Relaxed crystal structures

V12Ge3P (Pmmm), relaxed in r2SCAN:
{"group": "Pmmm", "cell": {"a": 4.7, "b": 4.7, "c": 9.421}, "sites": [["V", "2i", 0.2486, 0, 0], ["V", "2j", 0.2566, 0, 0.5], ["V", "2r", 0, 0.5, 0.125], ["V", "2r", 0, 0.5, 0.3788], ["V", "4v", 0.5, 0.2549, 0.2563], ["Ge", "1f", 0.5, 0.5, 0], ["Ge", "2q", 0, 0, 0.2505], ["P", "1h", 0.5, 0.5, 0.5]]}

V3CrIr4 (Cmmm), relaxed in r2SCAN:
{"group": "Cmmm", "cell": {"a": 7.182, "b": 7.778, "c": 3.918}, "sites": [["V", "2a", 0, 0, 0], ["V", "4j", 0, 0.2755, 0.5], ["Cr", "2b", 0.5, 0, 0], ["Ir", "4e", 0.25, 0.25, 0], ["Ir", "4h", 0.2307, 0, 0.5]]}
